Relaxed structures: Fm-3m MgO(100) on F-43m AlSb(100)

9 cells of MgO(100) on 4 of AlSb(100), with [01-1] along [01-1]; the film is strained by −1.8% and −1.8% in the plane and +1.2% along its normal. The learned potential PET-MAD placed the film on the substrate, for up to three pairs of terminations. DFT then relaxed up to 6 Å on each side of the interface, with the rest of the substrate held and the rest of the film rigid, and the same atoms of each slab alone.

The interface (32 Al, 81 Mg, 81 O and 32 Sb atoms), relaxed in r2SCAN+rVV10:
226
Lattice="0 8.7189 0 -8.7189 0 0 0 0 56" pbc="T T F"
Sb -6.259 0.012 7.146
Sb -2.444 0.012 7.14
Sb -6.804 4.372 7.14
Sb -1.899 4.371 7.146
Al -8.712 0.039 7.878
Al -4.352 4.399 7.878
Al -6.523 2.194 8.726
Al -2.176 2.189 8.726
Al -6.535 6.549 8.726
Al -2.163 6.553 8.726
Sb -8.709 2.143 10.318
Sb -4.35 2.217 10.324
Sb -4.349 6.503 10.318
Sb -8.709 6.577 10.324
Al -4.359 0 11.856
Al 0 0 11.856
Al -4.359 4.359 11.856
Al 0 4.359 11.856
Sb -6.539 0 13.397
Sb -2.18 0 13.397
Sb -6.539 4.359 13.397
Sb -2.18 4.359 13.397
Al -6.539 2.18 14.939
Al -2.18 2.18 14.939
Al -6.539 6.539 14.939
Al -2.18 6.539 14.939
Sb -4.359 2.18 16.48
Sb 0 2.18 16.48
Sb -4.359 6.539 16.48
Sb 0 6.539 16.48
Al -4.359 0 18.021
Al 0 0 18.021
Al -4.359 4.359 18.021
Al 0 4.359 18.021
Sb -6.539 0 19.562
Sb -2.18 0 19.562
Sb -6.539 4.359 19.562
Sb -2.18 4.359 19.562
Al -6.539 2.18 21.104
Al -2.18 2.18 21.104
Al -6.539 6.539 21.104
Al -2.18 6.539 21.104
Sb -4.359 2.18 22.645
Sb 0 2.18 22.645
Sb -4.359 6.539 22.645
Sb 0 6.539 22.645
Al -4.359 0 24.186
Al 0 0 24.186
Al -4.359 4.359 24.186
Al 0 4.359 24.186
Sb -6.547 4.391 25.742
Sb -2.171 4.398 25.702
Sb -6.529 8.692 25.741
Sb -2.186 8.688 25.706
Al -6.541 2.18 27.249
Al -2.176 2.187 27.163
Al -2.166 6.541 27.301
Al -6.529 6.544 27.364
Sb -0.057 1.621 28.732
Sb -4.306 2.76 28.723
Sb -0.017 6.534 28.959
Sb -4.314 6.557 28.958
Al -4.68 0.402 29.632
Al -8.318 3.975 29.624
O -5.04 0.636 31.432
O -7.902 3.751 31.413
Mg -0.699 2.129 31.808
Mg -6.471 2.197 31.837
Mg -3.527 2.261 31.809
Mg -3.578 5.12 31.837
Mg -0.647 7.99 31.823
O -2.155 0.724 31.94
O -2.072 3.668 31.937
O -7.895 0.757 31.999
O -5.046 3.635 32.005
Mg -6.425 5.154 31.983
Mg -0.696 5.188 31.992
O -2.114 6.556 32.04
Mg -3.529 7.925 31.999
Mg -6.516 7.955 31.996
O -7.907 6.542 32.101
O -5.034 6.568 32.109
Mg -2.104 0.746 34.041
O -6.472 2.196 34.032
Mg -2.118 3.646 34.041
Mg -7.937 0.744 34.056
O -3.584 2.171 34.052
O -0.639 2.222 34.051
Mg -5.005 3.648 34.058
O -6.495 5.067 34.117
O -3.558 5.092 34.128
O -0.638 5.072 34.1
Mg -5.012 6.543 34.118
Mg -7.931 6.567 34.115
Mg -2.111 6.556 34.094
O -6.448 8.044 34.118
O -3.585 8.039 34.104
O -0.664 8.018 34.127
Mg -5.017 0.752 34.21
Mg -7.925 3.64 34.211
O -7.921 0.755 36.227
O -5.018 0.751 36.247
O -2.115 0.751 36.224
Mg -6.471 2.196 36.247
Mg -3.554 2.204 36.224
Mg -0.669 2.188 36.224
O -7.923 3.641 36.247
O -5.021 3.638 36.227
O -2.107 3.641 36.224
Mg -6.463 5.102 36.233
Mg -3.561 5.094 36.213
Mg -0.668 5.104 36.229
O -7.923 6.553 36.233
O -5.019 6.558 36.233
O -2.111 6.556 36.23
Mg -6.479 8.009 36.233
Mg -3.554 8.008 36.23
Mg -0.661 8.017 36.212
Mg -7.924 0.743 38.355
Mg -5.018 0.743 38.355
Mg -2.111 0.743 38.355
O -6.471 2.196 38.355
O -3.564 2.196 38.355
O -0.658 2.196 38.355
Mg -7.924 3.649 38.355
Mg -5.018 3.649 38.355
Mg -2.111 3.649 38.355
O -6.471 5.103 38.355
O -3.564 5.103 38.355
O -0.658 5.103 38.355
Mg -7.924 6.556 38.355
Mg -5.018 6.556 38.355
Mg -2.111 6.556 38.355
O -6.471 8.009 38.355
O -3.564 8.009 38.355
O -0.658 8.009 38.355
O -7.924 0.743 40.473
O -5.018 0.743 40.473
O -2.111 0.743 40.473
Mg -6.471 2.196 40.473
Mg -3.564 2.196 40.473
Mg -0.658 2.196 40.473
O -7.924 3.649 40.473
O -5.018 3.649 40.473
O -2.111 3.649 40.473
Mg -6.471 5.103 40.473
Mg -3.564 5.103 40.473
Mg -0.658 5.103 40.473
O -7.924 6.556 40.473
O -5.018 6.556 40.473
O -2.111 6.556 40.473
Mg -6.471 8.009 40.473
Mg -3.564 8.009 40.473
Mg -0.658 8.009 40.473
Mg -7.924 0.743 42.592
Mg -5.018 0.743 42.592
Mg -2.111 0.743 42.592
O -6.471 2.196 42.592
O -3.564 2.196 42.592
O -0.658 2.196 42.592
Mg -7.924 3.649 42.592
Mg -5.018 3.649 42.592
Mg -2.111 3.649 42.592
O -6.471 5.103 42.592
O -3.564 5.103 42.592
O -0.658 5.103 42.592
Mg -7.924 6.556 42.592
Mg -5.018 6.556 42.592
Mg -2.111 6.556 42.592
O -6.471 8.009 42.592
O -3.564 8.009 42.592
O -0.658 8.009 42.592
O -7.926 0.743 44.694
O -5.019 0.743 44.694
O -2.113 0.743 44.694
Mg -6.472 2.196 44.713
Mg -3.566 2.196 44.713
Mg -0.66 2.196 44.713
O -7.926 3.649 44.694
O -5.019 3.649 44.694
O -2.113 3.649 44.694
Mg -6.472 5.102 44.713
Mg -3.566 5.102 44.713
Mg -0.66 5.102 44.713
O -7.926 6.555 44.694
O -5.019 6.555 44.694
O -2.113 6.555 44.694
Mg -6.472 8.008 44.713
Mg -3.566 8.008 44.713
Mg -0.66 8.008 44.713
Mg -7.926 0.743 46.828
Mg -5.02 0.743 46.828
Mg -2.114 0.743 46.828
O -6.473 2.196 46.808
O -3.567 2.196 46.808
O -0.661 2.196 46.808
Mg -7.926 3.649 46.828
Mg -5.02 3.649 46.828
Mg -2.114 3.649 46.828
O -6.473 5.102 46.808
O -3.567 5.102 46.808
O -0.661 5.102 46.808
Mg -7.926 6.555 46.828
Mg -5.02 6.555 46.828
Mg -2.114 6.555 46.828
O -6.473 8.008 46.808
O -3.567 8.008 46.808
O -0.661 8.008 46.808
Mg -6.474 2.196 48.938
Mg -3.567 2.196 48.938
Mg -0.661 2.196 48.938
Mg -6.474 5.102 48.938
Mg -3.567 5.102 48.938
Mg -0.661 5.102 48.938
Mg -6.474 8.008 48.938
Mg -3.567 8.008 48.938
Mg -0.661 8.008 48.938
O -7.926 0.743 48.95
O -5.02 0.743 48.95
O -2.114 0.743 48.95
O -7.926 3.649 48.95
O -5.02 3.649 48.95
O -2.114 3.649 48.95
O -7.926 6.556 48.95
O -5.02 6.556 48.95
O -2.114 6.556 48.95

The strained slab of Fm-3m MgO(100) alone (81 Mg and 81 O atoms), relaxed in r2SCAN+rVV10:
162
Lattice="0 8.7189 0 -8.7189 0 0 0 0 30.24" pbc="T T F"
O -7.913 0.749 6.607
O -5.007 0.749 6.607
O -2.101 0.749 6.607
Mg -6.46 2.202 6.645
Mg -3.554 2.202 6.645
Mg -0.648 2.202 6.645
O -7.913 3.655 6.607
O -5.007 3.655 6.607
O -2.101 3.655 6.607
Mg -6.46 5.108 6.645
Mg -3.554 5.108 6.645
Mg -0.648 5.108 6.645
O -7.913 6.561 6.607
O -5.007 6.561 6.607
O -2.101 6.561 6.607
Mg -6.46 8.015 6.645
Mg -3.554 8.015 6.645
Mg -0.648 8.015 6.645
Mg -7.913 0.749 8.75
Mg -5.007 0.749 8.75
Mg -2.101 0.749 8.75
O -6.46 2.202 8.756
O -3.554 2.202 8.756
O -0.648 2.202 8.756
Mg -7.913 3.655 8.75
Mg -5.007 3.655 8.75
Mg -2.101 3.655 8.75
O -6.46 5.108 8.756
O -3.554 5.108 8.756
O -0.648 5.108 8.756
Mg -7.913 6.561 8.75
Mg -5.007 6.561 8.75
Mg -2.101 6.561 8.75
O -6.46 8.015 8.756
O -3.554 8.015 8.756
O -0.648 8.015 8.756
O -7.913 0.749 10.878
O -5.007 0.749 10.878
O -2.101 0.749 10.878
Mg -6.46 2.202 10.878
Mg -3.554 2.202 10.878
Mg -0.647 2.202 10.878
O -7.913 3.655 10.878
O -5.007 3.655 10.878
O -2.101 3.655 10.878
Mg -6.46 5.108 10.878
Mg -3.554 5.108 10.878
Mg -0.647 5.108 10.878
O -7.913 6.561 10.878
O -5.007 6.561 10.878
O -2.101 6.561 10.878
Mg -6.46 8.015 10.878
Mg -3.554 8.015 10.878
Mg -0.647 8.015 10.878
Mg -7.913 0.749 13.002
Mg -5.007 0.749 13.002
Mg -2.1 0.749 13.002
O -6.46 2.202 13.002
O -3.554 2.202 13.002
O -0.647 2.202 13.002
Mg -7.913 3.655 13.002
Mg -5.007 3.655 13.002
Mg -2.1 3.655 13.002
O -6.46 5.108 13.002
O -3.554 5.108 13.002
O -0.647 5.108 13.002
Mg -7.913 6.561 13.002
Mg -5.007 6.561 13.002
Mg -2.1 6.561 13.002
O -6.46 8.015 13.002
O -3.554 8.015 13.002
O -0.647 8.015 13.002
O -7.913 0.749 15.12
O -5.007 0.749 15.12
O -2.1 0.749 15.12
Mg -6.46 2.202 15.12
Mg -3.554 2.202 15.12
Mg -0.647 2.202 15.12
O -7.913 3.655 15.12
O -5.007 3.655 15.12
O -2.1 3.655 15.12
Mg -6.46 5.108 15.12
Mg -3.554 5.108 15.12
Mg -0.647 5.108 15.12
O -7.913 6.561 15.12
O -5.007 6.561 15.12
O -2.1 6.561 15.12
Mg -6.46 8.015 15.12
Mg -3.554 8.015 15.12
Mg -0.647 8.015 15.12
Mg -7.913 0.749 17.239
Mg -5.007 0.749 17.239
Mg -2.1 0.749 17.239
O -6.46 2.202 17.239
O -3.554 2.202 17.239
O -0.647 2.202 17.239
Mg -7.913 3.655 17.239
Mg -5.007 3.655 17.239
Mg -2.1 3.655 17.239
O -6.46 5.108 17.239
O -3.554 5.108 17.239
O -0.647 5.108 17.239
Mg -7.913 6.561 17.239
Mg -5.007 6.561 17.239
Mg -2.1 6.561 17.239
O -6.46 8.015 17.239
O -3.554 8.015 17.239
O -0.647 8.015 17.239
O -7.915 0.749 19.341
O -5.008 0.749 19.341
O -2.102 0.749 19.341
O -7.915 3.655 19.341
O -5.008 3.655 19.341
O -2.102 3.655 19.341
O -7.915 6.561 19.341
O -5.008 6.561 19.341
O -2.102 6.561 19.341
Mg -6.461 2.202 19.36
Mg -3.555 2.202 19.36
Mg -0.649 2.202 19.36
Mg -6.461 5.108 19.36
Mg -3.555 5.108 19.36
Mg -0.649 5.108 19.36
Mg -6.461 8.014 19.36
Mg -3.555 8.014 19.36
Mg -0.649 8.014 19.36
Mg -7.916 0.749 21.475
Mg -5.009 0.749 21.475
Mg -2.103 0.749 21.475
O -6.463 2.201 21.455
O -3.556 2.201 21.455
O -0.65 2.201 21.455
Mg -7.916 3.655 21.475
Mg -5.009 3.655 21.475
Mg -2.103 3.655 21.475
O -6.463 5.108 21.455
O -3.556 5.108 21.455
O -0.65 5.108 21.455
Mg -7.916 6.561 21.475
Mg -5.009 6.561 21.475
Mg -2.103 6.561 21.475
O -6.463 8.014 21.455
O -3.556 8.014 21.455
O -0.65 8.014 21.455
O -7.915 0.749 23.597
O -5.009 0.749 23.597
O -2.103 0.749 23.597
Mg -6.463 2.202 23.585
Mg -3.557 2.202 23.585
Mg -0.65 2.202 23.585
O -7.915 3.655 23.597
O -5.009 3.655 23.597
O -2.103 3.655 23.597
Mg -6.463 5.108 23.585
Mg -3.557 5.108 23.585
Mg -0.65 5.108 23.585
O -7.915 6.561 23.597
O -5.009 6.561 23.597
O -2.103 6.561 23.597
Mg -6.463 8.014 23.585
Mg -3.557 8.014 23.585
Mg -0.65 8.014 23.585

The interface (32 Al, 81 Mg, 81 O and 32 Sb atoms), relaxed in r2SCAN+rVV10:
226
Lattice="0 8.7189 0 -8.7189 0 0 0 0 60.48" pbc="T T F"
Sb -2.275 0.003 7.642
Sb -6.635 4.363 7.642
Al -2.163 1.557 9.65
Al -6.522 5.917 9.65
Al -6.527 2.814 9.656
Al -2.167 7.173 9.656
Sb -4.342 2.196 11.045
Sb -8.702 6.556 11.045
Sb -8.706 2.181 11.051
Sb -4.346 6.54 11.051
Al -8.699 0.006 12.608
Al -4.381 0.01 12.596
Al -4.339 4.366 12.608
Al -0.022 4.369 12.596
Sb -6.539 0 14.136
Sb -2.18 0 14.136
Sb -6.539 4.359 14.136
Sb -2.18 4.359 14.136
Al -6.539 2.18 15.677
Al -2.18 2.18 15.677
Al -6.539 6.539 15.677
Al -2.18 6.539 15.677
Sb -4.359 2.18 17.218
Sb 0 2.18 17.218
Sb -4.359 6.539 17.218
Sb 0 6.539 17.218
Al -4.359 0 18.76
Al 0 0 18.76
Al -4.359 4.359 18.76
Al 0 4.359 18.76
Sb -6.539 0 20.301
Sb -2.18 0 20.301
Sb -6.539 4.359 20.301
Sb -2.18 4.359 20.301
Al -6.539 2.18 21.842
Al -2.18 2.18 21.842
Al -6.539 6.539 21.842
Al -2.18 6.539 21.842
Sb -4.359 2.18 23.384
Sb 0 2.18 23.384
Sb -4.359 6.539 23.384
Sb 0 6.539 23.384
Al -4.359 0 24.925
Al 0 0 24.925
Al -4.359 4.359 24.925
Al 0 4.359 24.925
Sb -6.539 0 26.466
Sb -2.18 0 26.466
Sb -6.539 4.359 26.466
Sb -2.18 4.359 26.466
Al -6.534 2.192 27.992
Al -2.179 2.164 28.01
Al -6.537 6.512 28.041
Al -2.179 6.562 28.018
Sb -8.703 2.19 29.538
Sb -4.368 2.19 29.55
Sb -4.34 6.544 29.617
Sb -0.017 6.55 29.613
Al -8.08 0.044 30.983
Al -5.053 0.038 30.961
Al -3.663 4.33 30.974
Al -0.642 4.33 30.98
Sb -2.139 3.705 32.935
Sb -6.572 0.276 33.004
O -7.451 0.446 35.865
O -4.547 0.446 35.872
O -1.636 0.448 35.861
Mg -5.992 1.915 35.894
Mg -3.099 1.891 35.898
Mg -0.183 1.9 35.898
O -7.456 3.355 35.869
O -4.541 3.356 35.871
O -1.639 3.355 35.853
Mg -5.999 4.808 35.903
Mg -3.101 4.825 35.901
Mg -0.179 4.819 35.906
O -7.453 6.257 35.887
O -4.545 6.259 35.883
O -1.638 6.263 35.889
Mg -5.991 7.693 35.9
Mg -3.092 7.711 35.903
Mg -0.19 7.703 35.905
Mg -7.448 0.447 38.022
Mg -4.547 0.447 38.013
Mg -1.639 0.447 38.012
O -5.999 1.9 38.014
O -3.089 1.902 38.012
O -0.187 1.901 38.01
Mg -7.451 3.354 38.012
Mg -4.544 3.354 38.012
Mg -1.641 3.355 38.025
O -5.998 4.805 38.02
O -3.09 4.804 38.019
O -0.188 4.803 38.019
Mg -7.451 6.259 38.016
Mg -4.545 6.26 38.016
Mg -1.639 6.261 38.016
O -5.999 7.714 38.019
O -3.092 7.716 38.02
O -0.184 7.717 38.019
O -7.451 0.448 40.141
O -4.545 0.448 40.14
O -1.638 0.449 40.14
Mg -5.997 1.901 40.143
Mg -3.092 1.899 40.144
Mg -0.185 1.9 40.145
O -7.452 3.352 40.14
O -4.544 3.353 40.14
O -1.639 3.352 40.141
Mg -5.998 4.806 40.142
Mg -3.092 4.807 40.144
Mg -0.185 4.807 40.144
O -7.452 6.26 40.141
O -4.545 6.26 40.141
O -1.639 6.26 40.141
Mg -5.998 7.713 40.144
Mg -3.092 7.714 40.143
Mg -0.186 7.713 40.144
Mg -7.451 0.447 42.267
Mg -4.545 0.447 42.267
Mg -1.639 0.447 42.267
O -5.998 1.9 42.267
O -3.092 1.9 42.267
O -0.185 1.9 42.267
Mg -7.451 3.354 42.267
Mg -4.545 3.354 42.267
Mg -1.639 3.354 42.267
O -5.998 4.807 42.267
O -3.092 4.807 42.267
O -0.185 4.807 42.267
Mg -7.451 6.26 42.267
Mg -4.545 6.26 42.267
Mg -1.639 6.26 42.267
O -5.998 7.713 42.267
O -3.092 7.713 42.267
O -0.185 7.713 42.267
O -7.451 0.447 44.385
O -4.545 0.447 44.385
O -1.639 0.447 44.385
Mg -5.998 1.9 44.385
Mg -3.092 1.9 44.385
Mg -0.185 1.9 44.385
O -7.451 3.354 44.385
O -4.545 3.354 44.385
O -1.639 3.354 44.385
Mg -5.998 4.807 44.385
Mg -3.092 4.807 44.385
Mg -0.185 4.807 44.385
O -7.451 6.26 44.385
O -4.545 6.26 44.385
O -1.639 6.26 44.385
Mg -5.998 7.713 44.385
Mg -3.092 7.713 44.385
Mg -0.185 7.713 44.385
Mg -7.451 0.447 46.504
Mg -4.545 0.447 46.504
Mg -1.639 0.447 46.504
O -5.998 1.9 46.504
O -3.092 1.9 46.504
O -0.185 1.9 46.504
Mg -7.451 3.354 46.504
Mg -4.545 3.354 46.504
Mg -1.639 3.354 46.504
O -5.998 4.807 46.504
O -3.092 4.807 46.504
O -0.185 4.807 46.504
Mg -7.451 6.26 46.504
Mg -4.545 6.26 46.504
Mg -1.639 6.26 46.504
O -5.998 7.713 46.504
O -3.092 7.713 46.504
O -0.185 7.713 46.504
O -7.453 0.447 48.606
O -4.546 0.447 48.606
O -1.64 0.447 48.606
Mg -6 1.9 48.625
Mg -3.093 1.9 48.625
Mg -0.187 1.9 48.625
O -7.453 3.353 48.606
O -4.546 3.353 48.606
O -1.64 3.353 48.606
Mg -6 4.806 48.625
Mg -3.093 4.806 48.625
Mg -0.187 4.806 48.625
O -7.453 6.26 48.606
O -4.546 6.26 48.606
O -1.64 6.26 48.606
Mg -6 7.713 48.625
Mg -3.093 7.713 48.625
Mg -0.187 7.713 48.625
Mg -7.454 0.447 50.74
Mg -4.548 0.447 50.74
Mg -1.641 0.447 50.74
O -6.001 1.9 50.721
O -3.095 1.9 50.721
O -0.188 1.9 50.721
Mg -7.454 3.353 50.74
Mg -4.548 3.353 50.74
Mg -1.641 3.353 50.74
O -6.001 4.806 50.721
O -3.095 4.806 50.721
O -0.188 4.806 50.721
Mg -7.454 6.26 50.74
Mg -4.548 6.26 50.74
Mg -1.641 6.26 50.74
O -6.001 7.713 50.721
O -3.095 7.713 50.721
O -0.188 7.713 50.721
O -7.454 0.447 52.862
O -4.547 0.447 52.862
O -1.641 0.447 52.862
Mg -6.001 1.9 52.85
Mg -3.095 1.9 52.85
Mg -0.188 1.9 52.85
O -7.454 3.353 52.862
O -4.547 3.353 52.862
O -1.641 3.353 52.862
Mg -6.001 4.806 52.85
Mg -3.095 4.806 52.85
Mg -0.188 4.806 52.85
O -7.454 6.26 52.862
O -4.547 6.26 52.862
O -1.641 6.26 52.862
Mg -6.001 7.713 52.85
Mg -3.095 7.713 52.85
Mg -0.188 7.713 52.85
